Relaxed structures: Fm-3m Cu(111) on R-3c InF3(0001)

8 cells of Cu(111) on 2 of InF3(0001), with [10-1] along [11-20]; the film is strained by +0.7% and +0.7% in the plane and −0.4% along its normal. The learned potential PET-MAD placed the film on the substrate, for up to three pairs of terminations. DFT then relaxed up to 6 Å on each side of the interface, with the rest of the substrate held and the rest of the film rigid, and the same atoms of each slab alone.

The interface (48 Cu, 48 F and 16 In atoms), relaxed in r2SCAN+rVV10:
112
Lattice="-2.5413 4.4017 0 -7.6241 -4.4017 0 0 0 43.2" pbc="T T F"
F -7.574 -0.059 6.671
F -2.084 1.088 6.772
F -2.796 3.577 6.777
F -6.876 -2.542 6.93
F -5.333 1.786 6.91
F -4.351 -0.766 7.087
In -8.661 -1.655 7.523
In -2.245 -0.776 7.621
In -4.901 -2.673 7.677
F -8.604 -0.086 9.024
F -5.869 -1.537 9.211
F -0.878 1.467 9.182
F -3.448 3.019 9.17
F -3.274 -0.027 9.317
F -6.116 1.396 9.289
In -5.061 -0.015 10.395
In -0.014 0.021 10.44
F -6.756 -2.97 11.643
F -4.277 -1.467 11.643
F -6.756 0.036 11.643
F -1.673 0.036 11.643
F -4.215 1.431 11.643
F -1.736 2.934 11.643
In -5.083 -2.934 12.878
In -2.541 1.467 12.878
F -5.951 -1.503 14.113
F -8.43 0 14.113
F -3.347 0 14.113
F -5.951 1.503 14.113
F -0.868 1.503 14.113
F -3.409 2.898 14.113
In -7.624 -1.467 15.348
In -2.541 -1.467 15.348
F -6.819 -2.934 16.583
F -9.297 -1.431 16.583
F -4.215 -1.431 16.583
F -6.756 -0.036 16.583
F -1.673 -0.036 16.583
F -4.277 1.467 16.583
In -5.083 0 17.818
In 0 0 17.818
F -5.888 -1.467 19.053
F -8.492 0.036 19.053
F -3.409 0.036 19.053
F -5.951 1.431 19.053
F -0.868 1.431 19.053
F -3.347 2.934 19.053
In -2.533 1.453 20.246
In -5.096 -2.921 20.326
F -6.919 -2.837 21.36
F -4.023 -1.483 21.364
F -1.548 0.038 21.409
F -4.259 1.428 21.381
F -7.182 -0.058 21.637
F -1.965 2.751 21.8
In -4.846 2.968 22.616
In -7.808 -1.676 22.852
F -5.81 -1.647 23.438
F -3.29 0.156 23.539
F -5.988 1.528 23.613
F -8.165 -3.1 24.312
F -3.692 2.88 24.332
F -8.232 -0.394 24.45
In -5.089 -0.085 24.533
Cu -7.719 -3.15 26.31
Cu -8.944 -0.937 26.337
Cu -3.898 3.402 26.328
Cu -2.644 1.202 26.457
Cu -7.666 1.271 26.517
Cu -6.395 -0.965 26.62
Cu -3.872 -0.964 26.646
Cu -5.159 1.247 26.695
Cu -9.022 0.487 28.412
Cu -1.351 0.474 28.401
Cu -2.626 2.706 28.4
Cu -7.754 -1.732 28.453
Cu -5.177 -1.73 28.605
Cu -6.475 0.49 28.61
Cu -3.863 0.512 28.62
Cu -5.136 2.72 28.581
Cu -7.776 -0.27 30.548
Cu -1.398 1.934 30.51
Cu -2.663 4.143 30.509
Cu -6.498 -2.476 30.552
Cu -5.2 -0.258 30.593
Cu -2.631 -0.245 30.593
Cu -6.463 1.949 30.607
Cu -3.905 1.964 30.586
Cu -7.735 -3.187 32.608
Cu -9.005 -0.986 32.608
Cu -6.464 -0.986 32.608
Cu -3.923 -0.986 32.608
Cu -7.734 1.215 32.608
Cu -5.193 1.215 32.608
Cu -2.652 1.215 32.608
Cu -3.923 3.416 32.608
Cu -7.728 -1.719 34.631
Cu -5.187 -1.719 34.631
Cu -8.999 0.482 34.631
Cu -6.457 0.482 34.631
Cu -3.916 0.482 34.631
Cu -1.375 0.482 34.631
Cu -5.187 2.683 34.631
Cu -2.645 2.683 34.631
Cu -6.459 -2.452 36.649
Cu -7.73 -0.251 36.649
Cu -5.189 -0.251 36.649
Cu -2.647 -0.252 36.649
Cu -6.459 1.949 36.649
Cu -3.918 1.949 36.649
Cu -1.377 1.949 36.649
Cu -2.647 4.15 36.649

The slab of R-3c InF3(0001) alone (48 F and 16 In atoms), relaxed in r2SCAN+rVV10:
64
Lattice="-2.5413 4.4017 0 -7.6241 -4.4017 0 0 0 30.72" pbc="T T F"
F -7.574 -0.059 6.682
F -2.084 1.088 6.784
F -2.796 3.577 6.788
F -6.876 -2.542 6.941
F -5.333 1.786 6.921
F -4.351 -0.766 7.098
In -8.661 -1.655 7.534
In -2.245 -0.776 7.632
In -4.901 -2.673 7.688
F -8.604 -0.086 9.035
F -5.869 -1.537 9.222
F -0.878 1.467 9.193
F -3.448 3.019 9.181
F -3.274 -0.027 9.328
F -6.116 1.396 9.3
In -5.061 -0.015 10.406
In -0.014 0.021 10.451
F -6.756 -2.97 11.654
F -4.277 -1.467 11.654
F -6.756 0.036 11.654
F -1.673 0.036 11.654
F -4.215 1.431 11.654
F -1.736 2.934 11.654
In -5.083 -2.934 12.889
In -2.541 1.467 12.889
F -5.951 -1.503 14.124
F -8.43 0 14.124
F -3.347 0 14.124
F -5.951 1.503 14.124
F -0.868 1.503 14.124
F -3.409 2.898 14.124
In -7.624 -1.467 15.359
In -2.541 -1.467 15.359
F -6.819 -2.934 16.594
F -9.297 -1.431 16.594
F -4.215 -1.431 16.594
F -6.756 -0.036 16.594
F -1.673 -0.036 16.594
F -4.277 1.467 16.594
In -5.083 0 17.829
In 0 0 17.829
F -5.888 -1.467 19.064
F -8.492 0.036 19.064
F -3.409 0.036 19.064
F -5.951 1.431 19.064
F -0.868 1.431 19.064
F -3.347 2.934 19.064
In -5.102 -2.926 20.32
In -2.531 1.448 20.274
F -6.479 0.073 21.315
F -6.843 -2.888 21.461
F -9.229 -1.553 21.501
F -1.676 -0.013 21.514
F -4.291 -1.458 21.572
F -4.09 1.562 21.705
In -5.296 -0.238 23.019
In -7.955 -2.128 23.104
In -4.104 3.142 23.197
F -7.468 -0.204 23.595
F -5.904 -2.064 23.784
F -3.334 -0.343 23.781
F -0.525 0.407 23.928
F -2.321 2.339 23.908
F -5.193 1.553 24.03

The strained slab of Fm-3m Cu(111) alone (48 Cu atoms), relaxed in r2SCAN+rVV10:
48
Lattice="-2.5413 4.4017 0 -7.6241 -4.4017 0 0 0 24" pbc="T T F"
Cu -7.744 -3.191 6.924
Cu -9.014 -0.99 6.924
Cu -6.473 -0.99 6.923
Cu -3.931 -0.99 6.923
Cu -7.744 1.21 6.924
Cu -5.202 1.211 6.923
Cu -2.661 1.211 6.924
Cu -3.931 3.411 6.924
Cu -7.751 -1.728 8.94
Cu -5.209 -1.729 8.94
Cu -9.021 0.473 8.94
Cu -6.48 0.472 8.94
Cu -3.939 0.473 8.94
Cu -1.398 0.472 8.94
Cu -5.209 2.674 8.94
Cu -2.668 2.673 8.94
Cu -6.487 -2.466 10.976
Cu -7.758 -0.265 10.976
Cu -5.216 -0.265 10.976
Cu -2.675 -0.265 10.976
Cu -6.487 1.936 10.976
Cu -3.945 1.936 10.976
Cu -1.404 1.935 10.976
Cu -2.675 4.136 10.976
Cu -7.752 -3.198 13.012
Cu -9.023 -0.997 13.012
Cu -6.482 -0.997 13.012
Cu -3.94 -0.997 13.012
Cu -7.752 1.204 13.012
Cu -5.211 1.204 13.012
Cu -2.67 1.204 13.012
Cu -3.94 3.405 13.012
Cu -7.746 -1.73 15.036
Cu -5.204 -1.73 15.036
Cu -9.016 0.471 15.036
Cu -6.475 0.471 15.036
Cu -3.934 0.471 15.036
Cu -1.392 0.471 15.036
Cu -5.204 2.672 15.036
Cu -2.663 2.672 15.036
Cu -6.477 -2.463 17.053
Cu -7.748 -0.262 17.053
Cu -5.206 -0.262 17.053
Cu -2.665 -0.262 17.053
Cu -6.477 1.938 17.053
Cu -3.936 1.938 17.053
Cu -1.394 1.938 17.053
Cu -2.665 4.139 17.053
